Relaxed surfaces of Ho4GaSbS9 (Aea2)

Miller indices refer to the conventional cell with roughly a = 13.4 Å, b = 13.8 Å, c = 14.0 Å. A slab's termination, or an adsorbate's site, needn't be the most stable one. Unless it was free, the lattice is the bulk crystal's, which may come from another functional.

A (010) slab (8 Ga, 32 Ho, 72 S and 8 Sb atoms), relaxed in r2SCAN:
120
Lattice="13.445 0 0 0 14.0499 0 0 0 29.0164" pbc="T T F"
S 9.849 1.381 7.825
S 6.025 6.585 7.833
S 10.318 8.406 7.825
S 0.697 13.61 7.833
S 12.907 3.129 8.226
S 2.774 4.956 8.241
S 7.261 10.154 8.226
S 3.948 11.981 8.241
Ho 10.41 3.64 8.999
Ho 9.758 10.665 8.999
Ho 12.19 0.59 9.076
Ho 7.977 7.615 9.076
Ga 1.138 4.037 9.416
Ga 5.584 11.062 9.416
S 5.222 0.948 9.476
Ho 4.142 6.933 9.47
S 1.501 7.973 9.476
Ho 2.58 13.958 9.47
Ho 8.025 0.603 9.613
S 7.757 3.308 9.629
Ho 12.143 7.628 9.613
S 12.411 10.333 9.629
Sb 4.723 3.408 9.798
Sb 2 10.433 9.798
S 10.035 6.022 10.158
S 10.133 13.047 10.158
S 2.483 2.536 10.717
S 4.239 9.561 10.717
S 0.074 5.317 11.034
S 6.648 12.342 11.034
S 10.977 2.449 11.256
S 9.191 9.474 11.256
S 6.86 6.765 11.362
S 13.308 13.79 11.362
S 3.553 5.972 11.866
S 3.17 12.997 11.866
Sb 7.899 3.489 12.052
Sb 12.269 10.514 12.052
S 7.997 0.997 12.285
S 5.426 3.284 12.285
S 12.17 8.022 12.285
S 1.297 10.309 12.285
Ho 5.244 0.542 12.374
Ga 12.346 3.866 12.436
Ho 1.478 7.567 12.374
Ga 7.822 10.891 12.436
Ho 10.867 0.014 12.626
Ho 9.301 7.039 12.626
Ho 2.631 3.91 13.337
Ho 4.091 10.935 13.337
Ho 1.277 0.021 13.584
Ho 5.445 7.046 13.584
S 0.303 2.619 13.698
S 6.419 9.643 13.698
S 10.95 5.114 13.755
S 9.217 12.139 13.755
S 3.473 1.518 14.226
S 3.249 8.543 14.226
S 1 5.954 14.432
S 5.723 12.979 14.432
S 7.722 5.954 14.584
S 12.445 12.979 14.584
S 10.196 1.518 14.79
S 9.972 8.543 14.79
S 7.026 2.619 15.319
S 4.228 5.114 15.262
S 13.142 9.643 15.319
S 2.495 12.139 15.262
Ho 8 0.021 15.432
Ho 12.168 7.046 15.432
Ho 9.354 3.91 15.679
Ho 10.814 10.935 15.679
Ho 4.144 0.014 16.39
Ho 2.578 7.039 16.39
Ho 11.967 0.542 16.642
Ga 5.623 3.866 16.581
Ho 8.201 7.567 16.642
Ga 1.099 10.891 16.581
S 1.275 0.997 16.731
S 12.148 3.284 16.732
S 5.448 8.022 16.731
S 8.019 10.309 16.732
Sb 1.176 3.489 16.965
Sb 5.546 10.514 16.965
S 10.276 5.972 17.151
S 9.892 12.997 17.151
S 0.138 6.765 17.654
S 6.585 13.79 17.654
S 4.254 2.449 17.76
S 2.468 9.474 17.76
S 6.797 5.317 17.982
S 13.371 12.342 17.982
S 9.206 2.536 18.299
S 10.962 9.561 18.299
S 3.312 6.022 18.858
S 3.41 13.047 18.858
Sb 11.445 3.408 19.218
Sb 8.722 10.433 19.218
Ho 1.302 0.603 19.404
S 1.034 3.308 19.387
Ho 5.42 7.628 19.404
S 5.688 10.333 19.387
S 11.944 0.948 19.54
Ho 10.865 6.933 19.546
S 8.223 7.973 19.54
Ho 9.303 13.958 19.546
Ga 7.861 4.037 19.6
Ga 12.307 11.062 19.6
Ho 5.468 0.59 19.941
Ho 1.255 7.615 19.941
Ho 3.687 3.64 20.018
Ho 3.035 10.665 20.018
S 6.184 3.129 20.791
S 9.497 4.956 20.776
S 0.539 10.154 20.791
S 10.671 11.981 20.776
S 3.127 1.381 21.191
S 12.748 6.585 21.184
S 3.596 8.406 21.191
S 7.42 13.61 21.184

A (010) slab with H added as an adsorbate (8 Ga, 1 H, 32 Ho, 72 S and 8 Sb atoms, net moment 1 μB), relaxed in r2SCAN with the first 60 atoms held:
121
Lattice="13.445 0 0 0 14.0499 0 0 0 29.0164" pbc="T T F"
S 9.849 1.381 6.575
S 6.025 6.585 6.583
S 10.318 8.406 6.575
S 0.697 13.61 6.583
S 12.907 3.129 6.976
S 2.774 4.956 6.991
S 7.261 10.154 6.976
S 3.948 11.981 6.991
Ho 10.41 3.64 7.749
Ho 9.758 10.665 7.749
Ho 12.19 0.59 7.826
Ho 7.977 7.615 7.826
S 5.222 0.948 8.226
Ga 1.138 4.037 8.166
Ho 4.142 6.933 8.22
S 1.501 7.973 8.226
Ga 5.584 11.062 8.166
Ho 2.58 13.958 8.22
Ho 8.025 0.603 8.363
S 7.757 3.308 8.379
Ho 12.143 7.628 8.363
S 12.411 10.333 8.379
Sb 4.723 3.408 8.548
Sb 2 10.433 8.548
S 10.035 6.022 8.908
S 10.133 13.047 8.908
S 2.483 2.536 9.467
S 4.239 9.561 9.467
S 0.074 5.317 9.784
S 6.648 12.342 9.784
S 10.977 2.449 10.006
S 9.191 9.474 10.006
S 6.86 6.765 10.112
S 13.308 13.79 10.112
S 3.553 5.972 10.616
S 3.17 12.997 10.616
Sb 7.899 3.489 10.802
Sb 12.269 10.514 10.802
S 7.997 0.997 11.035
S 5.426 3.284 11.035
S 12.17 8.022 11.035
S 1.297 10.309 11.035
Ho 5.244 0.542 11.124
Ho 1.478 7.567 11.124
Ga 12.346 3.866 11.186
Ga 7.822 10.891 11.186
Ho 10.867 0.014 11.376
Ho 9.301 7.039 11.376
Ho 2.631 3.91 12.087
Ho 4.091 10.935 12.087
Ho 1.277 0.021 12.334
Ho 5.445 7.046 12.334
S 0.303 2.619 12.448
S 6.419 9.643 12.448
S 10.95 5.114 12.505
S 9.217 12.139 12.505
S 3.473 1.518 12.976
S 3.249 8.543 12.976
S 7.722 5.954 13.334
S 12.445 12.979 13.334
S 1.007 5.948 13.167
S 5.73 12.993 13.206
S 10.205 1.587 13.519
S 9.955 8.505 13.556
S 4.223 5.089 14.008
S 13.128 9.654 13.993
S 2.486 12.128 14.027
Ho 8.034 0.039 14.133
S 7.021 2.603 14.054
Ho 12.168 7.05 14.204
Ho 9.315 3.972 14.427
Ho 10.743 10.847 14.537
Ho 4.118 0.007 15.11
Ho 2.626 7.037 15.129
Ho 12.017 0.581 15.303
Ga 5.601 3.818 15.31
Ga 1.031 10.894 15.316
S 1.28 1.075 15.469
S 12.142 3.348 15.499
Ho 8.163 7.612 15.452
S 5.426 8.07 15.512
S 8.14 10.28 15.713
Sb 5.782 10.562 15.727
Sb 1.166 3.673 15.764
S 9.944 13.072 15.812
S 10.262 6.002 15.958
S 0.257 6.497 16.332
S 4.254 2.4 16.539
S 2.3 9.42 16.544
S 6.699 13.877 16.479
S 6.694 5.288 16.693
S 13.339 12.364 16.754
S 11.173 9.45 17.014
S 9.181 2.655 17.105
S 3.392 13.044 17.556
S 3.287 6.017 17.665
H 8.355 11.795 17.793
Sb 11.519 3.442 17.913
Ho 1.27 0.582 18.073
Ho 9.221 14.042 18.06
S 11.896 1.002 18.196
S 0.995 3.318 18.179
Ho 5.373 7.68 18.178
S 5.623 10.388 18.202
Ga 7.736 4.085 18.324
Ho 10.697 7.113 18.321
S 8.066 7.849 18.34
Ga 12.232 10.97 18.296
Ho 1.152 7.662 18.638
Ho 5.372 0.533 18.653
Ho 2.943 10.663 18.738
Ho 3.688 3.632 18.763
Sb 8.332 11.26 19.447
S 6.188 2.978 19.547
S 10.695 12.234 19.546
S 8.994 5.409 19.586
S 0.456 10.232 19.617
S 3.098 1.351 19.907
S 12.634 6.632 19.874
S 3.473 8.428 19.938
S 7.48 13.527 20.071

A (010) slab with H added as an adsorbate (8 Ga, 1 H, 32 Ho, 72 S and 8 Sb atoms, net moment 1 μB), relaxed in r2SCAN with the first 60 atoms held:
121
Lattice="13.445 0 0 0 14.0499 0 0 0 29.0164" pbc="T T F"
S 9.849 1.381 6.575
S 6.025 6.585 6.583
S 10.318 8.406 6.575
S 0.697 13.61 6.583
S 12.907 3.129 6.976
S 2.774 4.956 6.991
S 7.261 10.154 6.976
S 3.948 11.981 6.991
Ho 10.41 3.64 7.749
Ho 9.758 10.665 7.749
Ho 12.19 0.59 7.826
Ho 7.977 7.615 7.826
S 5.222 0.948 8.226
Ga 1.138 4.037 8.166
Ho 4.142 6.933 8.22
S 1.501 7.973 8.226
Ga 5.584 11.062 8.166
Ho 2.58 13.958 8.22
Ho 8.025 0.603 8.363
S 7.757 3.308 8.379
Ho 12.143 7.628 8.363
S 12.411 10.333 8.379
Sb 4.723 3.408 8.548
Sb 2 10.433 8.548
S 10.035 6.022 8.908
S 10.133 13.047 8.908
S 2.483 2.536 9.467
S 4.239 9.561 9.467
S 0.074 5.317 9.784
S 6.648 12.342 9.784
S 10.977 2.449 10.006
S 9.191 9.474 10.006
S 6.86 6.765 10.112
S 13.308 13.79 10.112
S 3.553 5.972 10.616
S 3.17 12.997 10.616
Sb 7.899 3.489 10.802
Sb 12.269 10.514 10.802
S 7.997 0.997 11.035
S 5.426 3.284 11.035
S 12.17 8.022 11.035
S 1.297 10.309 11.035
Ho 5.244 0.542 11.124
Ho 1.478 7.567 11.124
Ga 12.346 3.866 11.186
Ga 7.822 10.891 11.186
Ho 10.867 0.014 11.376
Ho 9.301 7.039 11.376
Ho 2.631 3.91 12.087
Ho 4.091 10.935 12.087
Ho 1.277 0.021 12.334
Ho 5.445 7.046 12.334
S 0.303 2.619 12.448
S 6.419 9.643 12.448
S 10.95 5.114 12.505
S 9.217 12.139 12.505
S 3.473 1.518 12.976
S 3.249 8.543 12.976
S 7.722 5.954 13.334
S 12.445 12.979 13.334
S 1.007 5.959 13.193
S 5.726 12.971 13.157
S 10.233 1.507 13.539
S 9.958 8.591 13.507
S 7.007 2.6 13.92
S 4.238 5.083 14.012
S 2.474 12.101 14.015
Ho 12.148 7.074 14.114
S 13.136 9.653 14.075
Ho 8.017 0.038 14.236
Ho 10.817 10.973 14.426
Ho 9.364 3.837 14.488
Ho 2.635 7.03 15.106
Ho 4.09 14.017 15.099
Ga 5.686 3.83 15.274
Ho 8.176 7.59 15.337
Ho 11.964 0.617 15.441
Ga 1.097 10.861 15.361
S 1.262 0.999 15.481
S 5.472 8.063 15.482
Sb 0.972 3.502 15.599
S 8.091 10.321 15.556
S 12.044 3.327 15.736
S 10.256 6.016 15.787
Sb 5.653 10.698 15.789
S 9.934 13.01 15.987
S 6.443 13.451 16.304
S 0.082 6.795 16.407
S 4.427 2.348 16.515
S 2.452 9.411 16.534
S 6.88 5.232 16.711
S 8.967 2.187 16.825
S 13.426 12.313 16.801
S 11.013 9.549 17.034
S 3.396 5.973 17.539
S 3.428 12.993 17.649
S 1.217 3.327 18.118
Ga 7.999 3.748 18.14
Ho 10.984 6.924 18.055
Ho 5.506 7.59 18.086
Sb 8.81 10.396 18.061
Ho 1.373 0.603 18.154
S 5.722 10.299 18.198
S 8.324 7.881 18.28
S 12.114 1.038 18.402
Ga 12.394 10.975 18.37
Ho 9.592 14.026 18.408
Ho 5.588 0.537 18.608
Ho 1.388 7.496 18.613
Ho 3.916 3.614 18.718
Ho 3.058 10.593 18.766
Sb 12.138 3.697 18.906
S 9.747 4.747 19.288
S 6.372 3.075 19.555
S 0.547 9.918 19.562
S 10.767 11.869 19.574
S 12.839 6.136 19.782
S 7.555 13.538 19.823
S 3.274 1.395 19.896
S 3.648 8.311 19.906
H 12.409 3.237 20.53

A (010) slab (8 Ga, 32 Ho, 72 S and 8 Sb atoms), relaxed in r2SCAN with the first 60 atoms held:
120
Lattice="13.445 0 0 0 14.0499 0 0 0 29.0164" pbc="T T F"
S 9.849 1.381 6.575
S 6.025 6.585 6.583
S 10.318 8.406 6.575
S 0.697 13.61 6.583
S 12.907 3.129 6.976
S 2.774 4.956 6.991
S 7.261 10.154 6.976
S 3.948 11.981 6.991
Ho 10.41 3.64 7.749
Ho 9.758 10.665 7.749
Ho 12.19 0.59 7.826
Ho 7.977 7.615 7.826
S 5.222 0.948 8.226
Ga 1.138 4.037 8.166
Ho 4.142 6.933 8.22
S 1.501 7.973 8.226
Ga 5.584 11.062 8.166
Ho 2.58 13.958 8.22
Ho 8.025 0.603 8.363
S 7.757 3.308 8.379
Ho 12.143 7.628 8.363
S 12.411 10.333 8.379
Sb 4.723 3.408 8.548
Sb 2 10.433 8.548
S 10.035 6.022 8.908
S 10.133 13.047 8.908
S 2.483 2.536 9.467
S 4.239 9.561 9.467
S 0.074 5.317 9.784
S 6.648 12.342 9.784
S 10.977 2.449 10.006
S 9.191 9.474 10.006
S 6.86 6.765 10.112
S 13.308 13.79 10.112
S 3.553 5.972 10.616
S 3.17 12.997 10.616
Sb 7.899 3.489 10.802
Sb 12.269 10.514 10.802
S 7.997 0.997 11.035
S 5.426 3.284 11.035
S 12.17 8.022 11.035
S 1.297 10.309 11.035
Ho 5.244 0.542 11.124
Ho 1.478 7.567 11.124
Ga 12.346 3.866 11.186
Ga 7.822 10.891 11.186
Ho 10.867 0.014 11.376
Ho 9.301 7.039 11.376
Ho 2.631 3.91 12.087
Ho 4.091 10.935 12.087
Ho 1.277 0.021 12.334
Ho 5.445 7.046 12.334
S 0.303 2.619 12.448
S 6.419 9.643 12.448
S 10.95 5.114 12.505
S 9.217 12.139 12.505
S 3.473 1.518 12.976
S 3.249 8.543 12.976
S 7.722 5.954 13.334
S 12.445 12.979 13.334
S 0.981 5.947 13.153
S 5.71 12.969 13.179
S 10.209 1.576 13.477
S 9.871 8.56 13.603
S 13.159 9.605 13.911
S 7.015 2.619 14.014
S 4.248 5.071 14.006
S 2.482 12.087 14
Ho 8.007 0.067 14.067
Ho 12.124 7.062 14.252
Ho 9.331 3.944 14.393
Ho 10.85 10.864 14.513
Ho 2.616 6.972 15.088
Ho 4.079 14.033 15.086
Ho 11.988 0.589 15.311
Ga 5.61 3.787 15.332
Ga 1.045 10.829 15.258
S 1.25 1.014 15.457
S 12.108 3.299 15.48
Ho 8.191 7.582 15.541
S 5.469 8.031 15.495
Sb 5.676 10.52 15.748
S 9.9 13.065 15.74
Sb 1.086 3.655 15.761
S 10.236 5.938 15.994
S 8.125 10.382 16.107
S 0.268 6.399 16.295
S 6.624 13.848 16.355
S 4.247 2.347 16.507
S 2.279 9.343 16.508
S 13.27 12.221 16.668
S 6.707 5.22 16.774
S 11.175 9.154 16.839
S 9.175 2.54 16.948
S 3.31 12.942 17.515
S 3.266 5.923 17.633
Sb 11.372 3.407 18.004
Ho 9.212 14.015 17.998
Ho 1.217 0.545 18.056
Ga 12.18 10.741 18.103
S 11.853 0.887 18.237
S 1.018 3.248 18.174
Ho 5.307 7.569 18.167
S 5.432 10.284 18.181
Ga 7.778 3.899 18.332
Ho 10.524 6.919 18.439
S 7.969 7.756 18.414
Ho 5.329 0.403 18.578
Ho 1.099 7.507 18.613
Ho 3.677 3.524 18.741
Ho 2.769 10.587 18.73
Sb 8.157 10.668 18.769
S 10.437 11.842 19.122
S 6.194 2.813 19.522
S 9.433 4.689 19.583
S 0.307 10.047 19.552
S 7.372 13.028 19.634
S 12.587 6.431 19.825
S 3.082 1.241 19.883
S 3.39 8.359 19.918

A (010) slab (8 Ga, 32 Ho, 72 S and 8 Sb atoms), relaxed in HSE06+D4 with the first 60 atoms held:
120
Lattice="13.445 0 0 0 14.0499 0 0 0 29.0164" pbc="T T F"
S 9.849 1.381 6.575
S 6.025 6.585 6.583
S 10.318 8.406 6.575
S 0.697 13.61 6.583
S 12.907 3.129 6.976
S 2.774 4.956 6.991
S 7.261 10.154 6.976
S 3.948 11.981 6.991
Ho 10.41 3.64 7.749
Ho 9.758 10.665 7.749
Ho 12.19 0.59 7.826
Ho 7.977 7.615 7.826
S 5.222 0.948 8.226
Ga 1.138 4.037 8.166
Ho 4.142 6.933 8.22
S 1.501 7.973 8.226
Ga 5.584 11.062 8.166
Ho 2.58 13.958 8.22
Ho 8.025 0.603 8.363
S 7.757 3.308 8.379
Ho 12.143 7.628 8.363
S 12.411 10.333 8.379
Sb 4.723 3.408 8.548
Sb 2 10.433 8.548
S 10.035 6.022 8.908
S 10.133 13.047 8.908
S 2.483 2.536 9.467
S 4.239 9.561 9.467
S 0.074 5.317 9.784
S 6.648 12.342 9.784
S 10.977 2.449 10.006
S 9.191 9.474 10.006
S 6.86 6.765 10.112
S 13.308 13.79 10.112
S 3.553 5.972 10.616
S 3.17 12.997 10.616
Sb 7.899 3.489 10.802
Sb 12.269 10.514 10.802
S 7.997 0.997 11.035
S 5.426 3.284 11.035
S 12.17 8.022 11.035
S 1.297 10.309 11.035
Ho 5.244 0.542 11.124
Ho 1.478 7.567 11.124
Ga 12.346 3.866 11.186
Ga 7.822 10.891 11.186
Ho 10.867 0.014 11.376
Ho 9.301 7.039 11.376
Ho 2.631 3.91 12.087
Ho 4.091 10.935 12.087
Ho 1.277 0.021 12.334
Ho 5.445 7.046 12.334
S 0.303 2.619 12.448
S 6.419 9.643 12.448
S 10.95 5.114 12.505
S 9.217 12.139 12.505
S 3.473 1.518 12.976
S 3.249 8.543 12.976
S 7.722 5.954 13.334
S 12.445 12.979 13.334
S 0.99 5.936 13.139
S 5.732 12.961 13.139
S 10.188 1.528 13.5
S 9.979 8.553 13.5
S 7.029 2.623 13.99
S 4.228 5.114 13.962
S 13.138 9.648 13.99
S 2.495 12.139 13.962
Ho 8.001 0.029 14.123
Ho 12.167 7.054 14.123
Ho 9.341 3.914 14.382
Ho 10.826 10.939 14.382
Ho 2.565 7.015 15.076
Ho 4.157 14.04 15.076
Ho 11.943 0.552 15.342
Ga 5.628 3.858 15.255
Ho 8.225 7.577 15.342
Ga 1.095 10.883 15.255
S 1.253 0.973 15.379
S 12.168 3.286 15.37
S 5.469 7.998 15.379
S 8 10.311 15.37
Sb 1.191 3.442 15.561
Sb 5.531 10.467 15.561
S 10.293 5.963 15.84
S 9.874 12.988 15.84
S 0.149 6.768 16.307
S 6.573 13.793 16.307
S 4.235 2.441 16.398
S 2.488 9.466 16.398
S 6.795 5.326 16.639
S 13.373 12.351 16.639
S 9.231 2.554 16.948
S 10.936 9.579 16.948
S 3.316 6.021 17.51
S 3.406 13.046 17.51
Sb 11.48 3.436 17.82
Sb 8.688 10.461 17.82
Ho 1.3 0.603 18.036
S 1.032 3.307 17.981
Ho 5.422 7.628 18.036
S 5.691 10.332 17.981
S 11.955 0.985 18.168
Ga 7.871 4.049 18.232
Ho 10.842 6.942 18.223
S 8.213 8.01 18.168
Ga 12.297 11.074 18.232
Ho 9.326 13.967 18.223
Ho 5.469 0.589 18.577
Ho 3.674 3.633 18.643
Ho 1.254 7.614 18.577
Ho 3.049 10.658 18.643
S 6.176 3.12 19.388
S 9.486 4.976 19.417
S 0.546 10.145 19.388
S 10.681 12.001 19.417
S 3.121 1.386 19.807
S 12.755 6.563 19.8
S 3.602 8.411 19.807
S 7.413 13.588 19.8

A (010) slab with CO added as an adsorbate (1 C, 8 Ga, 32 Ho, 1 O, 72 S and 8 Sb atoms), relaxed in r2SCAN with the first 60 atoms held:
122
Lattice="13.445 0 0 0 14.0499 0 0 0 29.0164" pbc="T T F"
S 9.849 1.381 6.575
S 6.025 6.585 6.583
S 10.318 8.406 6.575
S 0.697 13.61 6.583
S 12.907 3.129 6.976
S 2.774 4.956 6.991
S 7.261 10.154 6.976
S 3.948 11.981 6.991
Ho 10.41 3.64 7.749
Ho 9.758 10.665 7.749
Ho 12.19 0.59 7.826
Ho 7.977 7.615 7.826
S 5.222 0.948 8.226
Ga 1.138 4.037 8.166
Ho 4.142 6.933 8.22
S 1.501 7.973 8.226
Ga 5.584 11.062 8.166
Ho 2.58 13.958 8.22
Ho 8.025 0.603 8.363
S 7.757 3.308 8.379
Ho 12.143 7.628 8.363
S 12.411 10.333 8.379
Sb 4.723 3.408 8.548
Sb 2 10.433 8.548
S 10.035 6.022 8.908
S 10.133 13.047 8.908
S 2.483 2.536 9.467
S 4.239 9.561 9.467
S 0.074 5.317 9.784
S 6.648 12.342 9.784
S 10.977 2.449 10.006
S 9.191 9.474 10.006
S 6.86 6.765 10.112
S 13.308 13.79 10.112
S 3.553 5.972 10.616
S 3.17 12.997 10.616
Sb 7.899 3.489 10.802
Sb 12.269 10.514 10.802
S 7.997 0.997 11.035
S 5.426 3.284 11.035
S 12.17 8.022 11.035
S 1.297 10.309 11.035
Ho 5.244 0.542 11.124
Ho 1.478 7.567 11.124
Ga 12.346 3.866 11.186
Ga 7.822 10.891 11.186
Ho 10.867 0.014 11.376
Ho 9.301 7.039 11.376
Ho 2.631 3.91 12.087
Ho 4.091 10.935 12.087
Ho 1.277 0.021 12.334
Ho 5.445 7.046 12.334
S 0.303 2.619 12.448
S 6.419 9.643 12.448
S 10.95 5.114 12.505
S 9.217 12.139 12.505
S 3.473 1.518 12.976
S 3.249 8.543 12.976
S 7.722 5.954 13.334
S 12.445 12.979 13.334
S 0.997 5.953 13.182
S 5.723 12.982 13.187
S 10.195 1.52 13.54
S 9.971 8.543 13.54
S 4.227 5.112 14.012
S 2.5 12.143 14.016
S 7.02 2.619 14.072
S 13.144 9.646 14.069
Ho 8 0.024 14.184
Ho 12.166 7.047 14.18
Ho 9.348 3.91 14.431
Ho 10.814 10.935 14.429
Ho 4.15 0.027 15.149
Ho 2.575 7.038 15.136
Ga 5.61 3.855 15.343
Ga 1.101 10.895 15.331
Ho 11.964 0.542 15.391
Ho 8.204 7.564 15.393
S 1.274 0.992 15.483
S 12.152 3.283 15.479
S 5.45 8.021 15.475
S 8.024 10.306 15.48
Sb 1.187 3.479 15.72
Sb 5.551 10.51 15.711
S 10.277 5.97 15.9
S 9.893 12.996 15.897
S 0.128 6.776 16.405
S 6.595 13.798 16.416
S 4.242 2.45 16.523
S 2.47 9.476 16.511
S 6.795 5.32 16.731
S 13.373 12.347 16.736
S 9.194 2.543 17.054
S 10.969 9.563 17.052
S 3.309 6.025 17.59
S 3.416 13.054 17.619
Sb 11.442 3.404 17.961
Sb 8.729 10.429 17.967
S 1.021 3.302 18.142
Ho 5.424 7.619 18.145
S 5.691 10.324 18.136
Ho 1.297 0.6 18.154
S 11.935 0.948 18.286
Ho 10.887 6.923 18.295
S 8.233 7.972 18.287
Ho 9.281 13.957 18.289
Ga 7.858 4.056 18.36
Ga 12.307 11.071 18.355
Ho 5.461 0.625 18.69
Ho 1.264 7.625 18.677
Ho 3.654 3.673 18.839
Ho 3.045 10.666 18.768
S 9.495 4.972 19.534
S 0.543 10.158 19.54
S 10.671 11.992 19.528
S 6.172 3.16 19.553
S 12.778 6.566 19.934
S 3.6 8.398 19.942
S 7.408 13.645 19.943
S 3.112 1.368 19.964
C 2.715 4.553 21.144
O 2.297 4.749 22.166

A (010) slab with H added as an adsorbate (8 Ga, 1 H, 32 Ho, 72 S and 8 Sb atoms, net moment 1 μB), relaxed in RPBE with the first 92 atoms held:
121
Lattice="13.635 0 0 0 14.3796 0 0 0 29.2112" pbc="T T F"
S 10.032 1.475 6.604
S 10.42 8.664 6.604
S 6.105 6.716 6.671
S 0.713 13.906 6.671
S 2.799 5.003 6.908
S 4.018 12.193 6.908
S 13.075 3.146 6.978
S 7.378 10.336 6.978
Ho 10.597 3.729 7.849
Ho 9.856 10.918 7.849
Ho 12.366 0.598 7.898
Ho 8.086 7.788 7.898
Ga 1.15 4.089 8.149
Ho 4.039 7.067 8.102
Ga 5.668 11.279 8.149
Ho 2.779 14.257 8.102
S 5.369 0.952 8.151
S 1.448 8.142 8.151
Ho 8.18 0.681 8.372
S 7.892 3.405 8.404
Ho 12.273 7.87 8.372
S 12.56 10.595 8.404
Sb 4.803 3.442 8.48
Sb 2.015 10.631 8.48
S 10.213 6.194 8.925
S 10.24 13.384 8.925
S 2.548 2.561 9.425
S 4.27 9.751 9.425
S 0.112 5.413 9.815
S 6.705 12.603 9.815
S 11.106 2.536 10.132
S 9.346 9.725 10.132
S 7.129 6.916 10.275
S 13.323 14.106 10.275
S 3.687 6.152 10.588
S 3.13 13.342 10.588
Sb 7.986 3.555 10.868
Sb 12.467 10.745 10.868
S 5.462 3.313 10.999
S 1.356 10.503 10.999
Ho 5.261 0.536 11.14
S 8.062 1.024 11.076
Ho 1.556 7.726 11.14
S 12.391 8.214 11.076
Ga 12.551 3.977 11.282
Ga 7.902 11.167 11.282
Ho 10.921 0.03 11.502
Ho 9.531 7.22 11.502
Ho 2.713 4.03 12.085
Ho 4.105 11.22 12.085
Ho 1.228 0.052 12.401
Ho 5.589 7.242 12.401
S 0.376 2.73 12.533
S 6.442 9.92 12.533
S 11.149 5.247 12.655
S 9.304 12.437 12.655
S 3.48 1.561 12.999
S 3.337 8.751 12.999
S 1.087 6.136 13.228
S 5.73 13.326 13.228
S 7.905 6.136 13.484
S 12.548 13.326 13.484
S 10.298 1.561 13.712
S 10.155 8.751 13.712
S 4.331 5.247 14.056
S 2.486 12.437 14.056
S 7.193 2.73 14.178
S 13.259 9.92 14.178
Ho 8.046 0.052 14.31
Ho 12.407 7.242 14.31
Ho 9.53 4.03 14.626
Ho 10.922 11.22 14.626
Ho 4.104 0.03 15.209
Ho 2.714 7.22 15.209
Ga 5.733 3.977 15.429
Ga 1.084 11.167 15.429
Ho 12.079 0.536 15.572
S 1.244 1.024 15.635
Ho 8.374 7.726 15.572
S 5.573 8.214 15.635
S 12.279 3.313 15.713
S 8.173 10.503 15.713
Sb 1.168 3.555 15.843
Sb 5.649 10.745 15.843
S 10.505 6.152 16.123
S 9.948 13.342 16.123
S 0.312 6.916 16.437
S 6.506 14.106 16.437
S 4.289 2.536 16.579
S 2.529 9.725 16.579
S 6.93 5.413 16.896
S 13.523 12.603 16.896
S 9.34 2.547 17.288
S 11.055 9.816 17.34
S 3.391 6.2 17.787
S 3.415 13.406 17.787
Sb 11.583 3.359 18.201
Ho 1.358 0.692 18.337
S 1.073 3.421 18.318
Ho 5.488 7.878 18.314
S 5.733 10.604 18.313
Sb 8.94 10.94 18.445
S 8.174 8.012 18.462
Ga 12.505 11.261 18.549
S 12.17 0.91 18.55
Ga 7.964 4.107 18.567
Ho 10.596 7.114 18.579
Ho 9.556 14.151 18.6
Ho 1.375 7.905 18.699
Ho 5.555 0.59 18.813
Ho 3.8 3.731 18.853
Ho 3.098 10.955 18.858
S 6.267 3.142 19.743
S 0.588 10.336 19.735
S 9.64 4.971 19.838
S 10.917 12.201 19.904
H 12.971 5.71 20.039
S 3.216 1.486 20.106
S 3.59 8.666 20.096
S 7.499 13.871 20.085
S 12.866 7.048 20.24
